Relaxed point defects in GeMg3S4 (Cmmm)

Each is one defect in a periodic cell, named by the atoms that it adds and removes. Nearby atoms may have rearranged, and its site needn't be the most stable one. Unless it was free, the lattice is the bulk crystal's, which may come from another functional.

One S vacancy (Ge6Mg18S23, charge +2), relaxed in r2SCAN+rVV10:
47
Lattice="-3.719 5.2573 7.4383 -3.719 -5.2573 7.4383 7.438 0 7.4383" pbc="T T T"
Ge 0.007 -0.006 0.057
Ge -0.056 -0.001 3.67
Mg 3.908 0.008 3.933
S -1.784 0.001 5.385
S 1.947 0.005 5.548
Mg -1.87 -2.642 5.564
Mg -1.873 2.651 5.56
S 5.689 -0.005 5.804
S -3.707 -2.571 7.443
Ge 0.052 0.016 7.448
S -0.069 -2.718 7.477
Mg 3.687 -0.001 7.466
S -3.708 2.584 7.456
S -0.082 2.726 7.468
S -1.919 0 9.241
Mg 1.848 -2.649 9.291
Mg -1.889 -2.434 9.302
S 1.876 0.003 9.275
S 5.491 -0.001 9.297
Mg -1.894 2.442 9.306
Mg 1.852 2.659 9.295
S -0.038 -2.713 11.133
S -3.719 -2.59 11.125
Ge 0.038 0.012 11.146
Mg 3.7 0.001 11.125
S -3.716 2.593 11.135
S -0.046 2.728 11.118
S 3.696 -2.594 11.16
Mg -3.744 0.002 11.151
S 3.701 2.593 11.171
S -1.876 -0.001 12.94
Mg -1.867 -2.631 12.998
Mg 1.863 -2.598 13.036
S -5.546 0.005 13.025
S 1.915 0.001 13.021
Mg -1.873 2.642 13.004
Mg 1.865 2.607 13.036
Mg -3.572 0.008 14.706
S -0.019 -2.662 14.868
Ge 0.013 0.003 14.859
Mg 3.687 0.001 14.874
S -0.02 2.659 14.854
Mg 1.828 -2.626 16.728
S 1.888 0.009 16.74
Mg 1.825 2.632 16.73
S -2.059 0.008 16.764
Ge 0.059 0.004 18.563

One S vacancy (Ge6Mg18S23, charge -2), loosely relaxed in r2SCAN+rVV10:
47
Lattice="-3.719 5.2573 7.4383 -3.719 -5.2573 7.4383 7.438 0 7.4383" pbc="T T T"
Mg 3.674 -0.004 3.98
Mg -1.875 -2.531 5.532
Mg -1.89 2.532 5.548
S -2.003 -0.004 5.63
S 5.554 -0.004 5.621
S 1.941 0.012 5.745
Ge -0.034 -0.022 7.323
S -0.054 -2.656 7.405
S -0.042 2.619 7.394
Mg -3.721 0.02 7.47
Mg 3.715 0.001 7.549
Mg 1.757 -2.639 9.313
S -1.918 -0.005 9.323
S 5.433 -0.001 9.339
Mg 1.764 2.634 9.31
Ge -1.721 -5.237 9.412
Mg -1.935 -2.583 9.381
S 1.838 0.002 9.392
Mg -1.902 2.609 9.351
Mg -3.726 0.018 11.116
S 3.636 -2.599 11.18
S -3.795 -2.506 11.192
Ge -0.006 0.009 11.185
Mg 3.742 0.001 11.151
S -3.768 2.546 11.186
S 3.635 2.595 11.187
S 0.01 -2.62 11.271
S 0.006 2.625 11.258
Mg -1.946 -2.687 12.989
S -5.718 0.009 13.009
S -1.962 -0.007 13.036
Mg -1.942 2.685 12.995
Mg 1.826 -2.627 13.092
S 1.827 0.011 13.122
Mg 1.837 2.636 13.102
Mg -3.773 -0.038 14.679
S -0.053 -2.643 14.943
S 3.672 -2.575 14.865
Ge 0.001 -0.002 14.9
S 3.689 2.577 14.877
S -0.06 2.652 14.939
Ge -7.104 0.066 15.027
S 1.887 0.018 16.731
Mg 1.862 -2.712 16.799
S -2.341 -0.003 16.761
Mg 1.882 2.717 16.783
Ge -0.133 0.008 18.66

One S vacancy (Ge6Mg18S23, charge +1, atomic moments summing to 0.4 μB), relaxed in r2SCAN+rVV10:
47
Lattice="-3.719 5.2573 7.4383 -3.719 -5.2573 7.4383 7.438 0 7.4383" pbc="T T T"
Ge 0.156 -0.004 0.21
Ge 0.066 0.003 3.568
Mg 3.859 0.006 3.886
S -1.845 0.001 5.487
S 1.925 0.007 5.544
Mg -1.88 -2.619 5.566
Mg -1.879 2.626 5.559
S 5.624 -0.007 5.695
S -3.719 -2.583 7.444
Ge 0.004 0.012 7.416
Mg 3.717 0 7.436
S -0.064 -2.707 7.462
S -3.715 2.599 7.453
S -0.067 2.707 7.453
Mg 1.842 -2.639 9.289
Mg -1.899 -2.489 9.295
S -1.916 0.004 9.274
S 1.911 0.003 9.282
S 5.525 -0.003 9.291
Mg -1.901 2.503 9.298
Mg 1.848 2.646 9.29
S -0.047 -2.703 11.123
S -3.725 -2.59 11.134
Mg -3.734 0.004 11.147
Ge 0.028 0.009 11.137
Mg 3.72 0.001 11.146
S -3.722 2.599 11.145
S -0.046 2.707 11.118
S 3.695 -2.589 11.154
S 3.701 2.59 11.161
Mg -1.873 -2.627 12.999
Mg 1.862 -2.632 13.033
S -5.537 0.004 13.019
S -1.899 -0.001 12.969
S 1.91 0.008 13.027
Mg -1.877 2.636 13.005
Mg 1.86 2.639 13.03
Mg -3.636 0.006 14.754
S -0.02 -2.666 14.867
Ge 0.007 0.005 14.865
Mg 3.724 0.002 14.858
S -0.027 2.664 14.856
Mg 1.835 -2.617 16.725
S -2.058 0.005 16.745
S 1.913 0.009 16.732
Mg 1.832 2.623 16.728
Ge 0.014 0.004 18.623

One S vacancy (Ge6Mg18S23, charge -1, atomic moments summing to 1.6 μB), loosely relaxed in r2SCAN+rVV10:
47
Lattice="-3.719 5.2573 7.4383 -3.719 -5.2573 7.4383 7.438 0 7.4383" pbc="T T T"
Ge -0.038 0.001 0.207
Ge 1.685 0.005 2.031
Mg 3.76 0.008 3.865
Mg -1.861 -2.581 5.562
S -1.983 -0.003 5.649
S 1.922 0.015 5.64
S 5.535 -0.002 5.638
Mg -1.864 2.587 5.56
Ge -0.032 0.004 7.311
S -0.074 -2.676 7.489
Mg 3.669 0 7.47
S -0.082 2.676 7.482
S 5.446 -0.007 9.244
Mg 1.813 -2.614 9.311
S -1.958 -0.001 9.321
Mg 1.816 2.625 9.313
Mg -1.936 -2.463 9.366
S 1.886 0.007 9.373
Mg -1.939 2.467 9.362
S -0.032 -2.655 11.188
S 3.663 -2.592 11.187
S -3.76 -2.542 11.18
Mg -3.774 0.002 11.201
Ge 0.015 0.002 11.169
Mg 3.756 0.003 11.174
S -3.754 2.548 11.185
S 3.671 2.589 11.19
S -0.034 2.665 11.183
Mg -1.948 -2.664 12.999
S 1.877 0.01 13.038
Mg -1.946 2.681 13
Mg 1.821 -2.619 13.07
S -5.612 0.009 13.087
S -1.943 -0.004 13.05
Mg 1.824 2.631 13.068
Mg -3.706 0.004 14.836
S -0.054 -2.65 14.903
S 3.666 -2.616 14.904
Ge -0.039 0.001 14.903
Mg 3.694 0.005 14.884
S 3.679 2.624 14.905
S -0.059 2.651 14.896
S 1.875 0.017 16.741
Mg 1.857 -2.676 16.805
S -2.007 0.004 16.776
Mg 1.86 2.677 16.801
Ge 0.007 0.005 18.656

One S vacancy (Ge6Mg18S23, charge -3, atomic moments summing to 0.5 μB), loosely relaxed in r2SCAN+rVV10:
47
Lattice="-3.719 5.2573 7.4383 -3.719 -5.2573 7.4383 7.438 0 7.4383" pbc="T T T"
Ge 0.09 0.005 0.287
Ge 1.785 0.01 1.986
Mg 3.653 0.008 3.764
S 5.408 0.004 5.494
Mg -1.878 -2.587 5.59
S -1.967 -0.002 5.642
Mg -1.879 2.589 5.588
S 1.901 0.013 5.682
Ge -0.022 0.001 7.322
S -0.019 -2.657 7.455
Mg 3.705 0.005 7.471
S -0.029 2.657 7.453
Mg 1.811 -2.617 9.319
S -1.969 0.001 9.341
S 5.421 -0.005 9.31
Mg 1.811 2.622 9.318
Mg -1.963 -2.607 9.373
S 1.88 0.005 9.367
Mg -1.962 2.622 9.367
S 0.007 -2.618 11.226
S 3.671 -2.598 11.173
S -3.802 -2.514 11.212
Mg -3.767 0.004 11.198
Ge -0.001 0.005 11.187
Mg 3.748 0 11.191
S -3.796 2.524 11.218
S -0.005 2.631 11.211
S 3.676 2.596 11.182
Mg -1.949 -2.672 12.988
S 1.892 0.005 13.013
Mg -1.947 2.686 12.985
Mg 1.826 -2.64 13.061
S -5.59 0.007 13.068
S -1.953 -0.007 13.062
Mg 1.827 2.647 13.059
S -0.048 -2.648 14.914
S 3.636 -2.539 14.869
Mg -3.733 -0.001 14.861
Ge -0.034 0.002 14.95
Mg 3.711 0.003 14.889
S 3.646 2.545 14.872
S -0.048 2.658 14.904
S -1.955 -0.001 16.721
S 1.878 0.016 16.729
Mg 1.874 -2.689 16.798
Mg 1.876 2.687 16.795
Ge -0.053 0.002 18.707

One Mg vacancy (Ge6Mg17S24, charge -2), relaxed in r2SCAN+rVV10:
47
Lattice="-3.719 5.2573 7.4383 -3.719 -5.2573 7.4383 7.438 0 7.4383" pbc="T T T"
Ge 0.076 0.103 3.673
Mg -1.841 -2.62 5.627
S -1.937 -0.023 5.598
S 1.943 0.025 5.551
S 5.516 -0.02 5.557
Mg -1.856 2.619 5.603
S 0.102 -2.657 7.355
Mg 3.727 0.007 7.424
S 0.025 2.692 7.432
Ge -3.648 -5.152 7.491
Ge -0.073 -0.097 7.488
Mg -3.695 -0.031 7.454
Mg 1.803 -2.632 9.295
S 1.931 -0.008 9.288
S 5.511 0.011 9.3
S -1.893 0.091 9.298
Mg -1.858 2.63 9.297
Mg 1.834 2.622 9.299
S -1.823 5.168 9.29
Mg -0.02 -5.222 11.135
S 3.741 -2.597 11.114
Ge -0.064 -0.099 11.105
Mg -3.692 -0.025 11.13
S -3.818 -2.597 11.235
S 0.083 -2.643 11.24
Mg 3.715 -0.005 11.167
S -3.741 2.568 11.158
S 3.704 2.588 11.154
S 0.01 2.69 11.17
Mg -1.874 -2.635 12.964
Mg 1.863 -2.629 13.014
S -5.519 0.02 13.019
S -1.914 -0.019 13.008
S 1.923 0.02 13.031
Mg -1.86 2.641 12.988
Mg 1.862 2.629 13.016
S 3.641 -2.61 14.791
Ge 0.022 -0.004 14.848
S -0.016 -2.657 14.913
Mg -3.742 0.029 14.9
S 3.716 2.571 14.859
S 0.018 2.674 14.874
Mg 1.92 -2.623 16.734
S -1.929 0.005 16.737
S 1.933 -0.004 16.729
Mg 1.889 2.637 16.729
Ge -0.019 0.008 18.626

One Ge vacancy (Ge5Mg18S24, charge -2), relaxed in r2SCAN+rVV10:
47
Lattice="-3.719 5.2573 7.4383 -3.719 -5.2573 7.4383 7.438 0 7.4383" pbc="T T T"
Ge -0.01 0.002 3.585
S 5.484 -0.005 5.53
Mg -1.908 -2.666 5.616
S -1.887 -0.003 5.573
S 1.919 0.004 5.61
Mg -1.908 2.678 5.615
S 0.013 -2.657 7.428
Mg -3.715 0.003 7.431
Ge -0.01 0.003 7.395
Mg 3.782 0.001 7.427
S -3.713 2.547 7.432
S 0.007 2.67 7.422
Mg -1.908 2.686 9.25
Mg -1.909 -2.671 9.25
Mg 1.86 -2.629 9.304
S -1.919 -0.008 9.321
S 1.933 0.005 9.289
S 5.5 -0.002 9.328
Mg 1.862 2.638 9.305
S 3.722 -2.594 11.146
Ge 0.003 0.004 11.149
Mg 3.751 0.004 11.14
S 3.732 2.602 11.148
S 0.004 2.655 11.145
S -3.724 -2.596 11.151
S 0.001 -2.649 11.155
Mg -3.742 0.003 11.157
S -3.716 2.6 11.153
Mg -1.856 -2.631 12.996
S -5.493 0.009 12.967
S -1.926 0.001 13.009
S 1.927 0.014 12.978
Mg -1.854 2.637 12.995
Mg 1.914 2.678 13.047
Mg 1.912 -2.679 13.05
S -0.001 -2.664 14.878
S 3.719 -2.54 14.865
Mg -3.776 0.006 14.873
Ge 0.014 0.004 14.909
S -0.006 2.662 14.871
Mg 1.916 -2.67 16.683
S -1.913 0.004 16.688
S 1.893 0.01 16.725
Mg 1.915 2.674 16.684
S -5.476 0.012 16.769
Mg -3.716 0.003 18.589
Ge 0.014 0.006 18.715

One interstitial S atom (Ge6Mg18S25, charge -2), relaxed in r2SCAN+rVV10:
49
Lattice="-3.719 5.2573 7.4383 -3.719 -5.2573 7.4383 7.438 0 7.4383" pbc="T T T"
Ge -0.044 0.055 3.667
Mg -1.859 2.558 5.5
S -1.887 -0.062 5.561
S 2.011 -0.008 5.566
Mg -1.903 -2.675 5.669
S -0.06 2.53 7.227
S -0.063 -2.784 7.501
S -3.709 -2.653 7.482
Mg 3.747 -0.056 7.455
Ge -0.015 0.07 7.56
Mg -1.885 2.594 9.144
Mg 2.06 2.646 9.081
S -1.964 -0.049 9.208
Mg -1.844 -2.645 9.337
S 1.969 0.022 9.264
S 5.582 0 9.39
Mg 1.778 -2.581 9.475
S 0.134 2.796 10.436
S -3.737 -2.709 11.078
Mg 3.727 -0.068 11.141
S 3.775 2.533 11.122
Mg 0.023 5.207 11.097
S -0.01 -2.787 11.155
Mg -3.696 -0.09 11.175
S -3.675 2.475 11.166
Ge -0.061 0.435 11.325
S 3.739 -2.678 11.382
Mg 2.088 2.647 12.945
Mg -1.804 -2.748 12.972
Mg 1.821 -2.641 13.031
S -2.109 -0.363 12.999
S -5.579 -0.066 13.023
S 2.07 -0.115 12.981
S -0.233 1.984 13.039
S 1.782 5.149 13
Mg -2.345 2.934 13.096
S 0.091 -2.785 14.843
Ge -0.056 0.47 14.808
Mg -3.719 -0.096 14.858
Mg 3.697 -0.052 14.862
Ge -7.423 -0.006 14.85
S 3.71 2.537 14.867
S 0.091 2.799 15.62
Mg 1.862 -2.634 16.692
S -5.556 -0.024 16.654
S -1.909 0.041 16.663
S 2.012 -0.06 16.841
Mg 1.999 2.558 16.937
Ge 0.016 0.021 18.534

One interstitial S atom (Ge6Mg18S25, charge -1, atomic moments summing to 0.7 μB), loosely relaxed in r2SCAN+rVV10:
49
Lattice="-3.719 5.2573 7.4383 -3.719 -5.2573 7.4383 7.438 0 7.4383" pbc="T T T"
Ge -0.038 0.049 3.673
Mg -1.824 2.566 5.518
Mg -1.903 -2.673 5.632
S -1.888 -0.056 5.573
S 1.972 -0.01 5.578
S -0.038 2.561 7.293
Ge -3.702 -5.245 7.43
Mg -3.711 -0.063 7.432
S -3.711 2.527 7.439
S -0.057 -2.756 7.483
S -3.707 -2.665 7.468
Mg 3.728 -0.026 7.468
Ge -0.018 0.06 7.546
Mg 1.998 2.629 9.142
Mg -1.912 2.586 9.181
Mg -1.851 -2.645 9.325
S -1.941 -0.057 9.26
S 1.917 0.029 9.318
Mg 1.753 -2.608 9.442
S 5.582 -0.006 9.359
S 0.055 2.795 10.535
S -3.731 -2.686 11.09
Mg 3.743 -0.071 11.139
S 3.786 2.53 11.114
S -0.014 -2.739 11.164
Mg -3.718 -0.072 11.156
S -3.71 2.498 11.157
S 3.746 -2.677 11.3
Ge -0.01 0.276 11.356
Mg -1.835 -2.728 12.99
Mg 1.847 -2.688 13.03
S -2.069 -0.293 13.013
S 2.067 -0.173 12.986
S -5.556 -0.062 13.013
S -0.076 2.103 13.032
Mg 2.204 2.693 12.956
S 1.789 5.189 13.003
Mg -2.284 2.866 13.071
Ge -0.067 0.272 14.758
S 0.052 -2.732 14.862
Mg -3.729 -0.075 14.876
S 0.002 2.791 15.505
Mg 1.865 -2.64 16.69
S -5.567 -0.004 16.675
S -1.887 0.016 16.663
S 1.957 -0.048 16.764
Mg 1.946 2.576 16.867
Ge 0.017 0.023 18.531
Mg -3.703 -0.027 18.55

One interstitial Mg atom (Ge6Mg19S24, charge +2), relaxed in r2SCAN+rVV10:
49
Lattice="-3.719 5.2573 7.4383 -3.719 -5.2573 7.4383 7.438 0 7.4383" pbc="T T T"
Ge -0.038 0.031 3.683
Mg -1.874 -2.625 5.566
S -1.855 0.001 5.573
S 1.909 0.112 5.581
Mg -1.841 2.635 5.584
Ge -0.034 0.069 7.317
S -3.713 -2.595 7.434
Mg -3.692 0.007 7.415
Mg 3.736 -0.037 7.392
Ge -3.678 -5.22 7.473
S -0.029 -2.655 7.466
S -3.664 2.587 7.478
S -0.016 2.66 7.473
Mg 1.918 -2.694 9.214
Mg -1.906 -2.679 9.264
S -1.909 -0.03 9.31
S 1.897 -0.039 9.294
S 5.486 -0.006 9.287
Mg -1.85 2.65 9.338
Mg 1.804 2.566 9.375
Ge 0.009 -0.298 10.737
S 0.021 -2.669 11.116
S -3.723 -2.598 11.146
S 3.731 -2.597 11.105
Mg 3.749 0.019 11.129
S -3.766 2.585 11.121
S 3.758 2.604 11.133
Mg -3.744 0.003 11.176
S -0.013 2.715 11.236
Mg -0.013 5.222 11.196
S 1.809 -5.155 13.005
Mg -1.911 -2.552 13.028
Mg 1.914 -2.554 12.998
S -5.579 0.008 13.015
S -2.141 -0.009 13.032
S 2.146 -0.005 12.997
Mg 0.002 0.963 13.009
Mg -2.136 2.85 13.008
Mg 2.143 2.848 13.026
S 0.008 2.714 14.777
S -0.014 -2.672 14.928
Mg -3.746 0.018 14.896
Ge -0.005 -0.298 15.286
S -5.482 0.006 16.739
S -1.894 -0.05 16.731
S 1.911 -0.018 16.719
Mg 1.855 2.647 16.69
Mg 1.908 -2.681 16.764
Ge 0.038 0.069 18.709

One interstitial Mg atom (Ge6Mg19S24, charge +1, atomic moments summing to 0.5 μB), relaxed in r2SCAN+rVV10:
49
Lattice="-3.719 5.2573 7.4383 -3.719 -5.2573 7.4383 7.438 0 7.4383" pbc="T T T"
Ge -0.025 0.026 3.747
Mg 3.694 -0.002 3.758
Mg -1.875 -2.609 5.595
S -1.833 0 5.626
S 1.92 0.095 5.612
Mg -1.831 2.616 5.626
Mg 3.798 -0.043 7.369
Ge -3.691 -5.219 7.509
S -0.027 -2.65 7.499
Ge 0.029 -0.004 7.522
S -3.697 2.613 7.474
S -0.01 2.651 7.512
Mg 1.953 -2.651 9.229
Mg -1.948 -2.645 9.292
S -2.238 0.018 9.349
S 2.219 -0.022 9.261
S 5.586 -0.003 9.298
Mg -1.884 2.633 9.347
Mg 1.863 2.552 9.358
Ge -0.032 -0.324 10.374
S 0.007 -2.668 11.123
S 3.755 -2.601 11.115
S -3.752 -2.6 11.175
Mg -3.82 0.013 11.233
Mg 3.84 0.019 11.169
S -3.773 2.611 11.173
S 3.771 2.616 11.163
S -0.001 2.74 11.181
Mg -0.014 0.827 12.733
S 1.814 -5.159 12.994
Mg -1.909 -2.564 13.039
Mg 1.893 -2.544 12.984
S -5.585 0.013 13.028
S 2.155 -0.004 12.975
Mg 2.086 2.817 13.029
S -2.173 -0.016 13.054
Mg -2.093 2.835 13.053
S 0.023 2.66 14.711
Mg 3.703 0.017 14.843
S 0.014 -2.652 14.908
S 3.708 -2.597 14.874
Mg -3.751 0 14.934
Ge -0.025 -0.219 15.218
S -5.499 0.015 16.748
S -1.889 -0.018 16.727
S 1.836 -0.009 16.706
Mg 1.86 2.645 16.702
Mg 1.89 -2.662 16.76
Ge 0.039 0.05 18.696

One interstitial Ge atom (Ge7Mg18S24, charge +4), loosely relaxed in r2SCAN+rVV10:
49
Lattice="-3.719 5.2573 7.4383 -3.719 -5.2573 7.4383 7.438 0 7.4383" pbc="T T T"
Ge -0.038 0.035 3.683
Mg 3.7 -0.035 3.804
Mg -1.876 -2.617 5.576
S -1.915 0.005 5.599
S 1.881 0.115 5.595
Mg -1.838 2.65 5.58
Mg 3.751 -0.043 7.332
Ge -0.06 0.092 7.312
Ge -3.68 -5.22 7.479
S -0.027 -2.644 7.496
Mg -3.674 0.028 7.46
S -3.67 2.603 7.481
S -0.001 2.682 7.488
Mg 1.909 -2.721 9.217
S 5.465 -0.029 9.219
Mg -1.928 -2.69 9.26
S 1.855 -0.044 9.332
Mg -1.875 2.664 9.325
S -1.874 -0.012 9.39
Mg 1.829 2.56 9.36
Ge 0.008 -0.355 10.701
S 3.714 -2.578 11.084
Mg 3.779 0.034 11.082
S -3.753 2.598 11.135
S 3.756 2.607 11.116
S -3.711 -2.573 11.151
S 0.022 -2.63 11.153
Mg -3.767 0.021 11.159
S -0.01 2.659 11.294
Ge 0.004 0.818 12.918
S 1.825 -5.153 12.987
Mg -1.938 -2.587 13.038
Mg 1.949 -2.593 13.004
S -5.525 0.02 13.012
S -2.123 0.026 13.048
S 2.141 0.057 13.003
Mg -2.148 2.869 13.036
Mg 2.159 2.866 13.015
S -0.005 2.625 14.659
S -0.014 -2.658 14.9
S 3.712 -2.559 14.878
Mg -3.774 0.046 14.952
Ge -0.001 -0.329 15.278
S -1.862 -0.053 16.713
S 1.884 0.004 16.672
Mg 1.882 2.65 16.716
Mg 1.917 -2.69 16.768
S -5.475 -0.006 16.806
Ge 0.067 0.08 18.702

One interstitial Ge atom (Ge7Mg18S24, charge +2), relaxed in r2SCAN+rVV10:
49
Lattice="-3.719 5.2573 7.4383 -3.719 -5.2573 7.4383 7.438 0 7.4383" pbc="T T T"
Ge 0.059 0.221 3.355
Mg -2.071 -2.843 5.556
Mg 0.271 -1.221 5.593
S -1.937 -0.087 5.59
S 2.182 0.185 5.568
Mg -1.817 2.515 5.586
Ge -3.664 5.167 7.33
S -3.708 -2.647 7.442
Mg -3.628 -0.066 7.425
Mg 3.809 -0.011 7.394
S -3.644 2.544 7.443
S -0.055 -2.753 7.498
S 0.052 2.654 7.495
Ge 0.047 0.25 7.797
Mg 1.881 -2.689 9.24
Mg -1.801 -2.605 9.256
S -1.831 0.021 9.299
S 1.993 0 9.291
S 5.589 -0.016 9.295
Mg 2.016 2.63 9.296
Mg -1.885 2.65 9.368
S 0.088 -2.658 11.132
S -3.647 -2.608 11.114
S 3.709 -2.633 11.089
S -3.791 2.5 11.123
S 0.11 2.632 11.147
Ge 0.165 -0.153 11.216
Mg 3.816 -0.057 11.191
Mg -3.682 0.018 11.177
S 3.804 2.542 11.151
Mg -1.756 -2.653 13.014
Mg 1.925 -2.672 12.999
S -5.461 -0.121 13.019
S -1.845 -0.08 12.991
S 1.964 -0.035 13.01
Ge -1.389 2.338 13.001
Mg 2.02 2.588 13.012
S 1.933 5.215 13.007
S 0.094 -2.658 14.886
Ge 0.165 -0.118 14.941
Mg -3.656 0.024 14.858
S 0.126 2.657 14.878
Mg 1.898 -2.629 16.708
S -1.883 -0.055 16.741
S 2.008 -0.048 16.694
S -5.48 -0.017 16.754
Mg 1.934 2.573 16.754
Ge 0.027 -0.06 18.567
Mg -3.636 -0.024 18.591

One interstitial Ge atom (Ge7Mg18S24, charge +3, atomic moments summing to 0.7 μB), relaxed in r2SCAN+rVV10:
49
Lattice="-3.719 5.2573 7.4383 -3.719 -5.2573 7.4383 7.438 0 7.4383" pbc="T T T"
Ge -0.038 0.031 3.686
Mg 3.696 -0.032 3.774
Mg -1.859 -2.613 5.572
S -1.851 0.012 5.592
S 1.901 0.114 5.601
Mg -1.856 2.647 5.581
Ge -0.03 0.077 7.295
S -3.707 -2.582 7.447
Mg -3.65 0.015 7.446
Mg 3.752 -0.033 7.374
Ge -3.683 -5.222 7.463
S -0.012 -2.644 7.471
S -3.675 2.593 7.474
S -0.024 2.67 7.477
Mg 1.94 -2.68 9.204
Mg -1.913 -2.687 9.257
S 5.487 0.008 9.265
Mg -1.862 2.671 9.335
S -1.881 -0.019 9.384
S 1.859 -0.009 9.355
Mg 1.797 2.591 9.376
Ge 0.005 -0.329 10.71
S -3.729 -2.59 11.142
S 0.029 -2.63 11.134
S 3.738 -2.587 11.102
Mg 3.789 0.031 11.095
S -3.754 2.587 11.131
S 3.738 2.613 11.136
Mg -3.79 0.009 11.153
S -0.014 2.726 11.226
S 1.812 -5.151 12.986
Mg -1.956 -2.579 13.033
Mg 1.962 -2.585 13.003
S -5.587 0.017 13.005
S -2.232 -0.033 13.032
S 2.24 -0.027 12.996
Ge 0.005 0.706 12.961
Mg -2.063 2.817 13.021
Mg 2.071 2.817 13.029
S 0.012 2.728 14.788
S -0.023 -2.637 14.913
Mg -3.785 0.036 14.931
Ge -0.003 -0.299 15.282
S -1.863 -0.018 16.675
S 1.889 -0.004 16.66
Mg 1.863 2.668 16.7
Mg 1.906 -2.681 16.772
S -5.48 0.014 16.767
Ge 0.036 0.07 18.718

One interstitial Ge atom (Ge7Mg18S24, charge +1, atomic moments summing to 0.5 μB), relaxed in r2SCAN+rVV10:
49
Lattice="-3.719 5.2573 7.4383 -3.719 -5.2573 7.4383 7.438 0 7.4383" pbc="T T T"
Ge 0.021 0.195 3.403
Mg -2.043 -2.797 5.571
Mg 0.505 -1.421 5.568
S -1.86 -0.12 5.596
S 2.207 0.194 5.574
Mg -1.814 2.511 5.589
S -3.709 -2.64 7.445
Mg -3.62 -0.059 7.411
Mg 3.806 0.084 7.428
S -3.617 2.542 7.434
S -0.064 -2.778 7.513
S 0.012 2.611 7.514
Ge 0.03 0.201 7.744
Mg 1.905 -2.647 9.244
Mg -1.809 -2.633 9.272
S -1.831 -0.01 9.294
S 1.964 0.025 9.336
S 5.593 0.019 9.343
Mg 1.997 2.657 9.302
Mg -1.862 2.64 9.395
S -3.697 -2.665 11.088
S 0.101 -2.634 11.122
S 3.71 -2.614 11.133
Mg -3.77 -0.025 11.118
S -3.79 2.45 11.103
S 0.154 2.71 11.109
Ge 0.114 -0.119 11.216
Mg 3.824 -0.038 11.204
S 3.806 2.557 11.164
S -2.105 -0.312 12.904
Mg -1.787 -2.693 13.014
Mg 1.918 -2.645 13.009
S -5.537 -0.105 13.013
S 1.994 -0.017 13.014
Mg 2.012 2.626 13.026
Ge -1.151 2.066 13.119
Mg -3.694 -0.009 14.845
Ge 0.102 0.017 14.803
S 0.083 -2.609 14.886
S 0.229 2.866 15.024
S 1.982 -0.035 16.646
Mg 1.878 -2.607 16.699
S -5.485 -0.02 16.744
S -1.88 -0.012 16.689
Mg 1.951 2.592 16.773
Mg -3.636 0.002 18.565
Ge 0.012 -0.032 18.558
S -1.788 -0.003 20.432
Ge 0.056 -0.077 22.199

S in place of one Mg atom (Ge6Mg17S25, charge +2), loosely relaxed in r2SCAN+rVV10:
48
Lattice="-3.719 5.2573 7.4383 -3.719 -5.2573 7.4383 7.438 0 7.4383" pbc="T T T"
Ge 0.003 -0.006 3.721
Mg 3.726 -0.003 3.742
S -1.833 -0.007 5.513
Mg -1.88 -2.622 5.554
S 1.893 -0.002 5.609
Mg -1.877 2.617 5.552
S -0.004 -2.526 7.44
Ge 0.01 -0.003 7.449
Mg 3.719 0 7.443
Ge 7.4 -0.005 7.439
S -0.003 2.523 7.432
S -3.708 2.574 7.429
S -1.89 -0.005 9.249
Mg -1.887 -2.624 9.316
Mg 1.878 -2.62 9.316
S 1.849 0.001 9.328
S 5.494 -0.002 9.321
Mg -1.886 2.614 9.315
Mg 1.884 2.615 9.314
S 0.008 -2.674 11.15
Mg -3.717 -0.001 11.137
Mg 3.719 -0.002 11.148
S 0.006 2.661 11.143
S 3.721 -2.685 11.151
S -3.724 -2.592 11.156
Ge -0.016 0 11.169
S -3.721 2.595 11.164
S 3.721 2.678 11.154
S -5.773 0.002 12.791
Mg -1.828 -2.631 12.993
Mg 1.85 -2.629 13.023
S -1.977 -0.003 13.049
S 1.952 -0.004 12.983
Mg -1.832 2.626 12.995
Mg 1.853 2.621 13.023
S 0 -2.68 14.88
S 3.724 -2.581 14.863
S -3.747 -0.004 14.911
Ge 0.022 -0.003 14.856
Mg 3.713 -0.004 14.866
S -0.006 2.676 14.877
Mg 1.869 -2.632 16.721
S -5.425 -0.006 16.674
Mg 1.87 2.628 16.721
S 1.858 0.002 16.772
S -1.666 -0.008 16.955
Ge 0.004 -0.003 18.585
S -1.85 -0.007 20.421

S in place of one Mg atom (Ge6Mg17S25, charge -2), loosely relaxed in r2SCAN+rVV10:
48
Lattice="-3.719 5.2573 7.4383 -3.719 -5.2573 7.4383 7.438 0 7.4383" pbc="T T T"
Ge 0.058 0.148 3.848
Mg -1.6 -2.668 5.489
S 5.49 -0.008 5.539
S -1.829 0.063 5.518
S 1.967 0.001 5.576
Mg -1.872 2.679 5.716
S 0.12 -2.68 7.351
Mg -3.7 0.088 7.409
Ge -0.053 -0.102 7.53
Mg 3.757 -0.025 7.456
S 0.088 2.649 7.491
Ge -3.576 -5.088 7.853
S -3.422 -2.816 8.681
Mg 1.802 -2.649 9.283
S 5.489 -0.078 9.344
S 1.941 -0.014 9.296
S -1.898 0.094 9.256
Mg -1.8 2.563 9.308
Mg 1.845 2.624 9.34
S -1.715 5.003 9.296
S 3.714 -2.615 11.037
Mg -3.664 -0.061 11.147
Ge -0.046 -0.08 11.135
S -3.674 2.541 11.124
Mg 0.003 -5.251 11.154
S 0.005 -2.668 11.185
Mg 3.713 -0.027 11.199
S 3.682 2.568 11.207
S 0.031 2.654 11.198
S -3.808 -2.606 11.487
Mg 1.706 -2.686 12.917
Mg -1.835 -2.645 13.046
S -5.454 0.026 13.006
S -1.868 -0.026 13.025
S 1.865 0.071 12.974
Mg -1.819 2.618 13.004
Mg 1.85 2.661 13.036
S 3.781 -2.313 14.147
S 0.071 -2.694 14.936
Mg -3.704 -0.001 14.905
Ge 0.042 0.012 14.882
S 0.027 2.639 14.87
S 3.707 2.582 14.865
S -1.899 -0.008 16.746
S 1.966 -0.023 16.721
Mg 1.894 2.601 16.731
Mg 1.74 -2.622 16.937
Ge -0.012 0.064 18.721
